Relaxed point defects in HgIn4Te7 (C2)

Each is one defect in a periodic cell, named by the atoms that it adds and removes. Nearby atoms may have rearranged, and its site needn't be the most stable one. Unless it was free, the lattice is the bulk crystal's, which may come from another functional.

One Te vacancy (Hg4In16Te27, charge +2), relaxed in r2SCAN+rVV10:
47
Lattice="1.3752 6.253 -9.6991 1.3752 -6.253 -9.6991 -13.9998 0 -0.0346" pbc="T T T"
Hg 2.706 0.032 -19.268
In -1.428 -0.012 -18.067
Te -3.79 -1.293 -17.261
Te -7.541 -1.356 -16.065
Te -0.511 1.755 -16.045
In -9.927 -0.071 -15.24
Te 2.052 -1.821 -14.558
Te -4.939 1.245 -14.563
In -6.883 -3.073 -13.869
In 0.047 -0.061 -13.899
In -6.93 2.956 -13.758
Te -2.341 -1.357 -13.082
Te -9.378 1.744 -13.093
Te 0.93 1.819 -11.978
Te 0.858 -4.53 -11.855
Te -6.081 -1.289 -11.875
In -8.44 -0.008 -11.067
In -1.436 -3.056 -11.004
In -1.391 3.046 -11.026
Te -3.566 -4.852 -10.669
Te -10.58 -1.801 -10.728
Te -3.603 1.361 -10.659
Te -10.658 4.605 -10.732
Hg -12.594 0.025 -9.872
Hg -5.639 -3.099 -9.729
Hg -5.597 3.145 -9.701
Te -7.646 -4.886 -8.781
Te -7.688 1.408 -8.758
Te -0.593 -1.671 -8.715
Te -0.669 4.441 -8.711
In -9.82 3.205 -8.455
In -9.867 -3.211 -8.424
In -2.835 -0.017 -8.357
Te -12.107 1.722 -7.591
Te -12.183 -4.437 -7.458
Te -5.143 -1.344 -7.53
Te -8.708 -1.622 -6.37
Te -1.925 1.777 -6.312
In -10.493 0.358 -5.82
In -4.333 -3.285 -5.676
In -4.348 3.171 -5.579
Te -6.304 1.365 -4.863
In -2.107 0.346 -3.939
Te -3.924 -1.603 -3.369
Te -10.68 1.785 -3.443
Te -7.485 -1.36 -2.206
In -9.782 -0.006 -1.39

One Te vacancy (Hg4In16Te27, charge -2), relaxed in r2SCAN+rVV10:
47
Lattice="1.3752 6.253 -9.6991 1.3752 -6.253 -9.6991 -13.9998 0 -0.0346" pbc="T T T"
In -1.439 0.024 -18.04
Te -3.766 -1.321 -17.218
Te -7.563 -1.368 -16.058
Te -0.555 1.803 -16
In -9.919 0.009 -15.278
Te 2.06 -1.735 -14.554
Te -4.932 1.307 -14.574
In -6.917 3.121 -13.979
In -7.018 -3.159 -13.873
In 0.035 0.001 -13.859
Te -2.323 -1.376 -13.075
Te -9.327 1.82 -13.146
Te 0.862 -4.565 -11.993
Te -6.116 -1.31 -11.913
Te 0.879 1.87 -11.931
In -1.323 -3.146 -11.072
In -8.447 0.039 -11.102
In -1.473 3.199 -11.085
Te -10.586 -1.74 -10.725
Te -10.644 4.602 -10.663
Te -3.565 -4.81 -10.644
Te -3.589 1.399 -10.635
Hg 1.266 -6.107 -9.705
Hg -5.63 -3.06 -9.703
Hg -12.518 0.122 -9.735
Hg -5.622 3.194 -9.735
Te -7.659 -4.865 -8.813
Te -0.609 -1.655 -8.762
Te -7.69 1.447 -8.791
Te -0.655 4.522 -8.719
In -9.762 -3.052 -8.353
In -9.93 3.112 -8.361
In -2.796 0.06 -8.295
Te -12.121 -4.366 -7.505
Te -5.117 -1.327 -7.514
Te -12.11 1.678 -7.454
Te -8.817 -1.327 -6.368
Te -1.914 1.697 -6.216
In -4.24 3.083 -5.557
In -4.325 -3.128 -5.466
In -11.687 -0.636 -5.398
Te -6.32 1.413 -4.861
In -0.914 -0.633 -4.373
Te -10.72 1.695 -3.54
Te -3.771 -1.329 -3.379
Te -7.512 -1.328 -2.229
In -9.836 0.059 -1.462

One Te vacancy (Hg4In16Te27, charge +1, atomic moments summing to 0.5 μB), relaxed in r2SCAN+rVV10:
47
Lattice="1.3752 6.253 -9.6991 1.3752 -6.253 -9.6991 -13.9998 0 -0.0346" pbc="T T T"
Hg -11.223 0.019 -19.296
In -1.416 0.005 -18.103
Te -3.768 -1.291 -17.285
Te -7.511 -1.378 -16.07
Te -0.484 1.769 -16.071
In -9.886 -0.054 -15.268
Te -11.912 -1.798 -14.606
Te -4.908 1.259 -14.504
In -6.947 -3.167 -13.905
In 0.084 -0.035 -13.913
In -6.918 3.048 -13.916
Te -2.305 -1.334 -13.091
Te -9.332 1.776 -13.143
Te 0.955 1.832 -11.984
Te -6.086 -1.33 -11.936
Te 0.887 -4.517 -11.844
In -8.414 0.012 -11.115
In -1.405 -3.03 -10.999
In -1.366 3.034 -11.012
Te -3.547 -4.821 -10.697
Te -10.565 -1.764 -10.714
Te -10.609 4.565 -10.702
Te -3.588 1.363 -10.638
Hg -5.654 -3.087 -9.757
Hg -12.497 0.101 -9.798
Hg -5.63 3.155 -9.744
Te -7.622 -4.886 -8.768
Te -7.662 1.388 -8.785
Te -0.57 -1.637 -8.722
Te -0.652 4.467 -8.709
In -9.781 -3.132 -8.384
In -9.835 3.122 -8.392
In -2.837 -0.023 -8.333
Te -12.125 -4.408 -7.482
Te -5.158 -1.36 -7.524
Te -12.12 1.737 -7.536
Te -8.822 -1.408 -6.362
Te -1.915 1.778 -6.296
In -4.316 -3.298 -5.685
In -4.338 3.19 -5.576
In -11.3 -0.192 -5.54
Te -6.276 1.366 -4.89
In -2.064 0.343 -3.921
Te -3.886 -1.608 -3.373
Te -10.701 1.746 -3.446
Te -7.49 -1.352 -2.235
In -9.784 0.024 -1.405

One In vacancy (Hg4In15Te28, charge -3), relaxed in r2SCAN+rVV10:
47
Lattice="1.3752 6.253 -9.6991 1.3752 -6.253 -9.6991 -13.9998 0 -0.0346" pbc="T T T"
Hg -11.138 0.096 -19.265
In -1.446 0.013 -18.067
Te -3.789 -1.29 -17.216
Te -7.586 -1.36 -16.031
Te -0.502 1.769 -16.035
In -10.014 0.059 -15.352
Te -11.929 -1.777 -14.566
Te -4.935 1.391 -14.466
In -7.01 3.187 -13.994
In -6.986 -3.151 -13.895
In 0.062 -0.037 -13.877
Te -2.323 -1.375 -13.097
Te -9.308 1.713 -13.113
Te 0.925 -4.479 -11.861
Te -6.11 -1.34 -11.916
Te 0.879 1.766 -11.877
In -1.38 -3.117 -11.051
In -8.537 -0.111 -11.099
In -1.438 3.119 -11.08
Te -3.565 -4.828 -10.669
Te -10.582 4.531 -10.694
Te -3.625 1.419 -10.617
Te -10.419 -1.902 -10.284
Hg -5.831 -3.199 -9.763
Hg -12.368 -0.047 -9.78
Hg -5.737 3.206 -9.727
Te -0.618 -1.692 -8.768
Te -7.68 1.375 -8.802
Te -0.67 4.516 -8.785
Te -7.827 -4.764 -8.73
In -9.83 3.136 -8.376
In -2.825 -0.026 -8.347
Te -11.912 -4.362 -7.599
Te -5.149 -1.381 -7.57
Te -12.125 1.768 -7.534
Te -9.041 -1.592 -6.513
Te -1.934 1.741 -6.304
In -4.297 -3.193 -5.595
In -11.133 -0.066 -5.584
In -4.315 3.108 -5.577
Te -13.292 -1.72 -4.939
Te -6.337 1.36 -4.906
In -1.301 -0.028 -4.134
Te -3.703 -1.388 -3.434
Te -10.72 1.752 -3.409
Te -7.519 -1.329 -2.231
In -9.776 0.073 -1.282

One In vacancy (Hg4In15Te28, charge -2, atomic moments summing to 0.6 μB), relaxed in r2SCAN+rVV10:
47
Lattice="1.3752 6.253 -9.6991 1.3752 -6.253 -9.6991 -13.9998 0 -0.0346" pbc="T T T"
Hg -11.139 0.073 -19.268
In -1.439 0.001 -18.048
Te -3.789 -1.299 -17.222
Te -7.55 -1.347 -16.092
Te -0.479 1.741 -16.013
In -9.965 0.041 -15.345
Te -4.979 1.399 -14.528
Te -11.821 -1.777 -14.361
In -6.969 -3.143 -13.939
In 0.088 -0.055 -13.856
In -7.003 3.211 -13.94
Te -2.32 -1.363 -13.097
Te -9.304 1.728 -13.11
Te -6.067 -1.356 -11.951
Te 0.861 -4.515 -11.845
Te 0.903 1.736 -11.837
In -8.443 -0.084 -11.129
In -1.427 -3.114 -11.039
In -1.413 3.097 -11.047
Te -10.583 4.533 -10.714
Te -3.609 -4.849 -10.648
Te -3.613 1.405 -10.622
Te -10.404 -1.957 -10.515
Hg -5.809 -3.236 -9.741
Hg -12.33 -0.098 -9.739
Hg -5.714 3.159 -9.7
Te -8.227 -4.321 -8.927
Te -0.608 -1.718 -8.759
Te -7.687 1.335 -8.787
Te -0.657 4.516 -8.749
In -9.833 3.124 -8.399
In -2.797 -0.019 -8.34
Te -11.943 -4.387 -7.581
Te -5.102 -1.405 -7.569
Te -12.135 1.75 -7.56
Te -8.982 -1.495 -6.442
Te -1.928 1.759 -6.294
In -4.277 -3.215 -5.575
In -11.179 -0.089 -5.602
In -4.319 3.104 -5.551
Te 0.691 -1.752 -4.899
Te -6.332 1.344 -4.92
In -1.323 -0.049 -4.15
Te -10.712 1.752 -3.476
Te -3.703 -1.418 -3.404
Te -7.518 -1.305 -2.149
In -9.809 0.104 -1.3

One interstitial Te atom (Hg4In16Te29, charge -2), relaxed in r2SCAN+rVV10:
49
Lattice="1.3752 6.253 -9.6991 1.3752 -6.253 -9.6991 -13.9998 0 -0.0346" pbc="T T T"
In -0.894 -0.88 -17.07
Te -7.463 -1.285 -16.106
Te -0.333 2.488 -15.393
In -9.907 -0.065 -15.343
Te -4.855 1.415 -14.554
In -0.066 -0.31 -14.417
Te -11.691 -1.846 -14.322
In -6.982 -3.049 -13.904
In -6.962 3.041 -13.852
Te -9.421 1.81 -13.221
Te -2.386 -1.379 -13.103
Te 0.837 1.538 -12.168
Te -6.196 -1.119 -12.031
Te 0.8 -4.391 -11.881
Te -6.095 4.839 -11.873
In -1.366 3.034 -11.338
In -8.577 0.055 -11.168
Te -3.885 -4.772 -11.087
In -1.58 -3.145 -11.004
Te -3.569 1.376 -10.713
Te -10.532 4.558 -10.749
Te -10.648 -1.73 -10.601
Hg -5.681 -2.971 -9.918
Hg 1.364 0.268 -9.763
Hg -5.603 3.054 -9.684
Te -0.322 4.16 -9.027
Te -7.621 -4.781 -8.75
Te -0.581 -1.555 -8.829
Te -7.744 1.359 -8.835
In -2.797 0.069 -8.36
In -9.802 3.213 -8.411
Te -2.669 -4.521 -8.334
In -9.865 -3.127 -8.327
Te -12.226 -4.501 -7.581
Te -5.165 -1.255 -7.633
Te -5.072 4.792 -7.568
Te -12.05 1.825 -7.485
Te -8.866 -1.421 -6.304
Te -2.002 1.813 -6.272
In -4.334 -2.949 -5.516
In -11.126 0.09 -5.512
In -4.47 3.047 -5.45
Te -6.546 1.301 -5.008
Te -13.16 -1.597 -4.795
In -1.334 0.002 -4.167
Te -3.77 -1.171 -3.294
Te -10.665 1.844 -3.323
In -9.721 0.041 -1.355
Hg -0.024 0.045 -0.096

One interstitial Te atom (Hg4In16Te29, charge -1, atomic moments summing to 0.6 μB), relaxed in r2SCAN+rVV10:
49
Lattice="1.3752 6.253 -9.6991 1.3752 -6.253 -9.6991 -13.9998 0 -0.0346" pbc="T T T"
In -0.987 -0.81 -17.091
Te -7.499 -1.298 -16.091
Te -0.208 2.382 -15.403
In -9.915 -0.026 -15.33
Te -4.833 1.387 -14.597
Te -11.834 -1.823 -14.539
In -0.017 -0.145 -14.145
In -6.989 -3.059 -13.895
In -6.925 3.039 -13.904
Te -2.401 -1.337 -13.201
Te -9.393 1.827 -13.212
Te -6.187 -1.109 -12.039
Te 0.901 1.622 -11.987
Te 0.82 -4.396 -11.891
In -1.372 3.084 -11.243
Te -3.863 -4.694 -11.094
In -1.55 -3.079 -11.129
In -8.554 0.081 -11.15
Te -10.631 -1.719 -10.669
Te -3.556 1.384 -10.719
Te -10.562 4.569 -10.709
Hg -5.736 -2.91 -9.905
Hg 1.31 -6.179 -9.758
Hg 1.366 0.146 -9.673
Hg -5.622 3.067 -9.743
Te -0.339 4.201 -8.912
Te -7.595 -4.792 -8.779
Te -0.638 -1.642 -8.831
Te -7.721 1.372 -8.812
Te -2.743 -4.517 -8.4
In -9.837 -3.131 -8.386
In -2.809 0.058 -8.376
In -9.817 3.19 -8.394
Te -12.19 -4.453 -7.582
Te -5.149 -1.265 -7.589
Te -5.127 4.758 -7.556
Te -12.042 1.766 -7.462
Te -8.848 -1.426 -6.352
Te -1.979 1.779 -6.282
In -4.248 -3.041 -5.563
In -11.121 0.024 -5.504
In -4.448 2.986 -5.504
Te -6.519 1.288 -4.923
Te -13.186 -1.63 -4.776
In -1.346 -0.011 -4.146
Te -10.684 1.829 -3.351
Te -3.767 -1.227 -3.323
Te -7.481 -1.4 -2.206
In -9.749 0.028 -1.367

One interstitial Hg atom (Hg5In16Te28, charge +2), relaxed in r2SCAN+rVV10:
49
Lattice="1.3752 6.253 -9.6991 1.3752 -6.253 -9.6991 -13.9998 0 -0.0346" pbc="T T T"
In -1.296 0.083 -18.069
Hg -5.511 0.212 -16.537
Te -7.695 -1.552 -15.954
Te -0.468 1.784 -15.986
In -9.972 0.015 -15.219
Te -11.928 -1.783 -14.548
Te -4.773 1.499 -14.212
In -7.015 3.171 -13.879
In -6.87 -3.27 -13.761
In 0.061 -0.035 -13.841
Te -2.323 -1.353 -13.062
Te -9.319 1.769 -13.08
Te -6.054 -1.294 -11.958
Te 0.989 -4.448 -11.881
Te 0.946 1.8 -11.9
In -1.318 -3.092 -11.058
In -8.405 -0.034 -11.086
In -1.33 3.177 -11.032
Te -3.494 -4.869 -10.709
Te -10.601 -1.724 -10.719
Te -10.591 4.498 -10.708
Te -3.448 1.378 -10.608
Hg -5.684 2.989 -9.927
Hg -5.211 -2.896 -9.752
Hg -12.584 -6.2 -9.736
Hg 1.378 0.052 -9.719
Te -7.626 -4.541 -9.078
Te -7.624 1.341 -8.754
Te -0.593 -1.748 -8.709
Te -0.566 4.528 -8.698
In -9.824 3.043 -8.463
In -9.908 -3.017 -8.348
In -2.709 0.032 -8.27
Te -4.859 4.673 -7.66
Te -12.136 -4.462 -7.531
Te -5.096 -1.272 -7.491
Te -12.129 1.77 -7.539
Te -8.853 -1.333 -6.347
Te -1.797 1.78 -6.256
In -11.265 -0.031 -5.56
In -4.15 -3.05 -5.538
In -4.181 3.031 -5.422
Te -13.246 -1.801 -4.861
Te -6.245 1.302 -4.866
In -1.235 -0.04 -4.128
Te -10.688 1.746 -3.398
Te -3.645 -1.318 -3.35
Te -7.42 -1.313 -2.204
In -9.804 -0.076 -1.427

One interstitial In atom (Hg4In17Te28, charge +3), loosely relaxed in r2SCAN+rVV10:
49
Lattice="1.3752 6.253 -9.6991 1.3752 -6.253 -9.6991 -13.9998 0 -0.0346" pbc="T T T"
In -1.295 0.128 -18.129
In -5.556 0.105 -16.649
Te -7.732 -1.559 -15.991
Te -0.462 1.781 -16.024
In -10.025 0.064 -15.258
Te -11.929 -1.785 -14.592
Te -4.811 1.489 -14.358
In 0.059 -0.042 -13.867
In -7.064 3.182 -13.943
In -6.863 -3.295 -13.761
Te -2.339 -1.334 -13.09
Te -9.346 1.781 -13.11
Te -6.071 -1.28 -12.004
Te 0.97 -4.443 -11.932
Te 0.932 1.803 -11.934
In -1.321 -3.077 -11.089
In -8.437 -0.044 -11.13
In -1.35 3.181 -11.078
Te -3.511 -4.858 -10.772
Te -10.624 -1.738 -10.762
Te -10.629 4.511 -10.772
Te -3.479 1.395 -10.67
Hg -5.763 2.957 -10.028
Hg 1.371 -6.195 -9.754
Hg -5.148 -2.837 -9.806
Hg 1.367 0.056 -9.752
Te -7.626 -4.553 -9.126
Te -7.652 1.328 -8.791
Te -0.614 -1.733 -8.738
Te -0.599 4.534 -8.738
In -9.852 3.035 -8.555
In -9.941 -3.008 -8.379
In -2.727 0.055 -8.329
Te -4.86 4.655 -7.709
Te -12.17 -4.449 -7.591
Te -12.151 1.798 -7.585
Te -5.116 -1.25 -7.538
Te -8.875 -1.317 -6.402
Te -1.81 1.793 -6.304
In -4.128 -3.029 -5.612
In -11.297 -0.016 -5.613
In -4.178 3.011 -5.401
Te -13.264 -1.795 -4.901
Te -6.267 1.293 -4.938
In -1.26 -0.037 -4.177
Te -3.674 -1.326 -3.402
Te -10.705 1.762 -3.441
Te -7.427 -1.319 -2.271
In -9.827 -0.096 -1.506

One interstitial In atom (Hg4In17Te28, charge +1), relaxed in r2SCAN+rVV10:
49
Lattice="1.3752 6.253 -9.6991 1.3752 -6.253 -9.6991 -13.9998 0 -0.0346" pbc="T T T"
In -1.373 -0.009 -18.049
In -4.237 1.206 -17.034
Te -7.462 -1.322 -16.113
Te -0.516 1.746 -15.966
In -9.873 -0.063 -15.294
Te -11.902 -1.795 -14.595
Te -4.83 1.48 -14.102
In -6.95 -3.156 -13.966
In 0.06 -0.083 -13.86
In -7.044 3.141 -13.911
Te -2.336 -1.408 -13.102
Te -9.372 1.752 -13.143
Te -6.14 -1.286 -12.007
Te 0.866 1.804 -11.941
Te 0.954 -4.435 -11.84
In -8.476 -0.009 -11.113
In -1.388 -3.112 -11.041
In -1.404 3.144 -11.004
Te -10.685 -1.69 -10.767
Te -3.572 -4.853 -10.667
Te -10.645 4.464 -10.733
Te -3.513 1.333 -10.61
Hg -5.754 2.975 -9.949
Hg -5.407 -2.866 -9.784
Hg -12.595 -6.222 -9.719
Hg 1.316 0.078 -9.749
Te -7.879 -4.588 -9.166
Te -7.688 1.321 -8.767
Te -0.636 -1.735 -8.718
Te -0.587 4.498 -8.693
In -10.059 -3.011 -8.398
In -9.798 3.15 -8.409
In -2.76 0.039 -8.253
Te -12.126 1.801 -7.599
Te -4.936 4.538 -7.631
Te -12.233 -4.492 -7.501
Te -5.112 -1.281 -7.446
Te -8.907 -1.375 -6.402
Te -1.784 1.737 -6.224
In -11.3 -0.031 -5.646
In -4.171 -3.027 -5.39
In -4.208 2.926 -5.432
Te -13.25 -1.81 -4.872
Te -6.328 1.287 -4.826
In -1.211 -0.048 -4.083
Te -10.746 1.796 -3.545
Te -3.645 -1.247 -3.264
Te -7.513 -1.319 -2.222
In -9.92 -0.05 -1.571

One interstitial In atom (Hg4In17Te28, charge +2, atomic moments summing to 0.6 μB), relaxed in r2SCAN+rVV10:
49
Lattice="1.3752 6.253 -9.6991 1.3752 -6.253 -9.6991 -13.9998 0 -0.0346" pbc="T T T"
In -1.317 0.098 -18.099
In -5.531 0.266 -16.485
Te -7.754 -1.583 -16.008
Te -0.485 1.792 -16.011
In -9.996 0.044 -15.246
Te 2.059 -1.76 -14.538
Te -4.706 1.614 -14.049
In 0.034 -0.03 -13.864
In -7.021 3.214 -13.903
In -6.904 -3.272 -13.797
Te -2.347 -1.346 -13.073
Te -9.317 1.785 -13.112
Te -6.076 -1.284 -12.008
Te 0.983 -4.417 -11.87
Te 0.92 1.809 -11.931
In -1.342 -3.085 -11.063
In -8.423 -0.032 -11.123
In -1.354 3.183 -11.043
Te -10.619 -1.717 -10.758
Te -10.621 4.507 -10.762
Te -3.526 -4.856 -10.736
Te -3.473 1.394 -10.603
Hg -5.762 3.004 -9.992
Hg -5.213 -2.856 -9.779
Hg 1.329 0.032 -9.776
Hg -12.593 -6.202 -9.749
Te -7.651 -4.528 -9.189
Te -7.65 1.341 -8.788
Te -0.619 -1.747 -8.714
Te -0.583 4.544 -8.713
In -9.879 3.022 -8.531
In -9.917 -3.011 -8.393
In -2.714 0.063 -8.27
Te -4.866 4.661 -7.684
Te -12.15 -4.44 -7.559
Te -12.19 1.764 -7.614
Te -5.104 -1.26 -7.505
Te -8.868 -1.32 -6.395
Te -1.797 1.794 -6.242
In -11.296 -0.022 -5.638
In -4.126 -2.993 -5.527
In -4.19 3.024 -5.419
Te -13.252 -1.797 -4.888
Te -6.28 1.309 -4.92
In -1.209 -0.015 -4.119
Te -10.748 1.777 -3.497
Te -3.625 -1.269 -3.342
Te -7.446 -1.267 -2.23
In -9.861 -0.04 -1.527

Te in place of one Hg atom (Hg3In16Te29, charge +2), relaxed in r2SCAN+rVV10:
48
Lattice="1.3752 6.253 -9.6991 1.3752 -6.253 -9.6991 -13.9998 0 -0.0346" pbc="T T T"
In -1.496 0.035 -18.016
Te -3.795 -1.344 -17.222
Te -7.586 -1.329 -16.039
Te -0.542 1.775 -16.007
In -9.956 -0.063 -15.154
Te 1.964 -1.798 -14.598
Te -4.934 1.325 -14.576
In -6.946 -3.15 -13.901
In -0.032 -0.029 -13.866
In -6.929 3.081 -13.879
Te -2.387 -1.383 -13.098
Te -9.346 1.809 -13.045
Te 0.942 -4.38 -12.022
Te -6.102 -1.342 -11.912
Te 0.892 1.759 -11.899
In -1.454 -3.083 -11.053
In -1.44 3.089 -11.113
In -8.401 0.003 -11.045
Te -10.512 4.379 -10.827
Te -3.569 -4.887 -10.678
Te -10.593 -1.735 -10.694
Te -3.62 1.391 -10.705
Te -12.597 -6.227 -9.742
Hg -5.626 -3.105 -9.726
Hg -12.622 0.018 -9.74
Hg -5.624 3.169 -9.723
Te -7.681 -4.884 -8.764
Te -0.648 -1.735 -8.732
Te -7.628 1.392 -8.732
Te -0.728 4.391 -8.655
In -9.794 -3.079 -8.371
In -2.85 -0.007 -8.399
In -9.81 3.092 -8.345
Te -5.152 -1.35 -7.536
Te -12.14 1.763 -7.55
Te -12.19 -4.366 -7.407
Te -1.918 1.8 -6.391
Te -8.862 -1.372 -6.331
In -11.226 -0.027 -5.578
In -4.325 3.081 -5.557
In -4.311 -3.158 -5.548
Te -13.232 -1.801 -4.863
Te -6.325 1.329 -4.863
In -1.306 -0.066 -4.283
Te -3.682 -1.335 -3.409
Te -10.718 1.781 -3.436
Te -7.451 -1.337 -2.223
In -9.75 0.043 -1.434

Te in place of one Hg atom (Hg3In16Te29, charge +1, atomic moments summing to 0.6 μB), relaxed in r2SCAN+rVV10:
48
Lattice="1.3752 6.253 -9.6991 1.3752 -6.253 -9.6991 -13.9998 0 -0.0346" pbc="T T T"
In -1.491 -0.023 -18.016
Te -3.822 -1.356 -17.226
Te -7.541 -1.367 -16.049
Te -0.523 1.746 -16.028
In -9.887 -0.067 -15.176
Te 2.027 -1.774 -14.604
Te -4.933 1.326 -14.577
In -6.94 -3.171 -13.904
In 0.007 -0.041 -13.871
In -6.924 3.084 -13.873
Te -2.395 -1.351 -13.147
Te -9.326 1.781 -13.059
Te 0.906 -4.314 -12.1
Te -6.094 -1.358 -11.916
Te 0.897 1.755 -11.895
In -1.459 -3.071 -11.113
In -8.39 -0.004 -11.051
In -1.441 3.074 -11.104
Te -3.547 -4.896 -10.667
Te -10.58 -1.74 -10.695
Te -3.624 1.372 -10.711
Te -10.542 4.442 -10.745
Hg -5.614 -3.132 -9.739
Hg -12.612 0.014 -9.729
Hg -5.631 3.158 -9.735
Te 0.962 -5.901 -9.601
Te -7.66 -4.894 -8.775
Te -0.658 -1.747 -8.768
Te -7.613 1.366 -8.731
Te -0.766 4.328 -8.647
In -9.754 -3.082 -8.379
In -2.848 -0.015 -8.402
In -9.787 3.106 -8.397
Te -12.112 1.766 -7.551
Te -5.14 -1.375 -7.541
Te -12.11 -4.307 -7.346
Te -1.908 1.773 -6.393
Te -8.863 -1.365 -6.32
In -4.287 -3.184 -5.559
In -11.241 -0.024 -5.569
In -4.309 3.073 -5.579
Te -13.245 -1.767 -4.798
Te -6.298 1.324 -4.848
In -1.329 -0.055 -4.262
Te -3.687 -1.371 -3.411
Te -10.694 1.758 -3.417
Te -7.435 -1.337 -2.222
In -9.778 -0.023 -1.411

Te in place of one In atom (Hg4In15Te29, charge +3), relaxed in r2SCAN+rVV10:
48
Lattice="1.3752 6.253 -9.6991 1.3752 -6.253 -9.6991 -13.9998 0 -0.0346" pbc="T T T"
In -1.5 -0.069 -18.036
Te -3.854 -1.382 -17.227
Te -0.41 1.648 -16.053
Te -7.534 -1.464 -16.044
In -9.742 0.077 -15.216
Te -4.847 1.355 -14.606
Te -11.715 -1.643 -14.002
In -7.115 -3.228 -13.842
In -0.124 -0.021 -13.773
In -6.718 3.2 -13.826
Te -9.235 2.013 -13.237
Te -2.459 -1.5 -13.129
Te -6.147 -1.392 -11.957
Te 0.844 -4.487 -11.914
Te 0.85 1.883 -11.943
Te -10.8 -1.582 -11.28
In -8.45 0.097 -11.323
In -1.474 -3.161 -11.056
In -1.467 3.179 -11.048
Te -3.572 1.358 -10.717
Te -10.615 4.477 -10.693
Te -3.645 -4.894 -10.641
Hg 1.244 0.108 -9.811
Hg -5.561 -3.03 -9.706
Hg -5.594 3.068 -9.696
Te -7.72 1.322 -8.911
Te -0.616 -1.768 -8.772
Te -0.651 4.506 -8.683
Te -7.68 -4.833 -8.624
In -2.748 0.013 -8.4
In -9.875 3.063 -8.395
Te -9.775 -3.019 -8.274
Te -12.117 -4.51 -7.603
Te -5.032 -1.356 -7.511
Te -12.152 1.684 -7.534
Te -1.961 1.784 -6.327
Te -8.549 -1.093 -6.221
In -11.207 -0.092 -5.552
In -4.445 2.935 -5.618
In -4.152 -3.178 -5.541
Te -13.266 -1.824 -4.918
Te -6.534 1.141 -4.788
In -1.291 -0.06 -4.237
Te -3.693 -1.337 -3.417
Te -10.813 1.666 -3.349
Te -7.432 -1.275 -2.048
In -9.833 -0.031 -1.308
Hg -0.071 -0.049 -0.118

Te in place of one In atom (Hg4In15Te29, charge +1), relaxed in r2SCAN+rVV10:
48
Lattice="1.3752 6.253 -9.6991 1.3752 -6.253 -9.6991 -13.9998 0 -0.0346" pbc="T T T"
In -1.472 -0.016 -18.066
Te -3.802 -1.35 -17.24
Te -7.556 -1.377 -16.064
Te -0.481 1.7 -16.028
In -9.893 0.01 -15.266
Te -4.925 1.34 -14.578
Te -11.739 -1.696 -14.011
In -6.99 -3.161 -13.904
In -6.861 3.164 -13.884
In 0.015 -0.017 -13.812
Te -9.292 1.866 -13.191
Te -2.353 -1.386 -13.114
Te 0.859 -4.534 -11.92
Te -6.147 -1.323 -11.948
Te 0.878 1.851 -11.888
In -8.479 0.037 -11.18
In -1.425 -3.134 -11.084
In -1.477 3.119 -11.066
Te -10.687 -1.783 -10.899
Te -3.585 -4.878 -10.688
Te -3.617 1.351 -10.702
Te -10.577 4.498 -10.717
Hg -5.559 -3.046 -9.773
Hg 1.346 0.052 -9.757
Hg 1.315 6.165 -9.796
Hg -5.608 3.133 -9.727
Te -7.571 -4.854 -8.785
Te -0.649 -1.741 -8.773
Te -7.684 1.375 -8.838
Te -0.699 4.471 -8.731
In -2.812 0.011 -8.375
In -9.847 3.114 -8.388
Te -9.822 -3.111 -8.165
Te -12.397 -4.637 -7.57
Te -5.102 -1.37 -7.53
Te -12.153 1.758 -7.548
Te -1.912 1.763 -6.332
Te -8.696 -1.117 -6.222
In -4.249 -3.211 -5.564
In -11.26 -0.052 -5.577
In -4.308 3.072 -5.573
Te -13.281 -1.807 -4.911
Te -6.318 1.35 -4.813
In -1.337 -0.082 -4.233
Te -3.722 -1.392 -3.427
Te -10.72 1.732 -3.415
Te -7.433 -1.294 -2.163
In -9.791 -0.01 -1.39

Te in place of one In atom (Hg4In15Te29, charge +4, atomic moments summing to 0.6 μB), relaxed in r2SCAN+rVV10:
48
Lattice="1.3752 6.253 -9.6991 1.3752 -6.253 -9.6991 -13.9998 0 -0.0346" pbc="T T T"
In -1.511 -0.085 -18.041
Te -3.863 -1.387 -17.208
Te -7.531 -1.467 -16.053
Te -0.416 1.643 -16.07
In -9.736 0.076 -15.214
Te -4.826 1.336 -14.544
Te -11.721 -1.642 -14.021
In -7.123 -3.237 -13.852
In -0.124 -0.017 -13.783
In -6.728 3.201 -13.817
Te -9.246 2.019 -13.231
Te -2.46 -1.494 -13.11
Te -6.162 -1.392 -11.972
Te 0.854 1.904 -11.968
Te 0.854 -4.491 -11.908
Te -10.817 -1.595 -11.296
In -8.465 0.085 -11.316
In -1.472 -3.176 -11.039
In -1.467 3.175 -11.043
Te -3.583 1.355 -10.737
Te -10.622 4.484 -10.697
Te -3.649 -4.906 -10.649
Hg 1.287 0.131 -9.829
Hg -5.555 -3.032 -9.723
Hg -5.569 3.07 -9.684
Te -7.727 1.327 -8.912
Te -0.61 -1.719 -8.78
Te -0.655 4.492 -8.673
Te -7.67 -4.82 -8.615
In -2.773 0.023 -8.396
In -9.886 3.057 -8.392
Te -9.774 -3.013 -8.285
Te -12.104 -4.501 -7.604
Te -5.051 -1.362 -7.516
Te -12.163 1.672 -7.527
Te -1.957 1.784 -6.327
Te -8.503 -1.081 -6.226
In -4.44 2.932 -5.594
In -4.141 -3.176 -5.548
In -11.154 -0.074 -5.542
Te -13.281 -1.822 -5.005
Te -6.536 1.117 -4.766
In -1.316 -0.048 -4.222
Te -3.704 -1.342 -3.415
Te -10.824 1.664 -3.331
Te -7.423 -1.276 -2.041
In -9.822 -0.038 -1.294
Hg -0.087 -0.056 -0.11
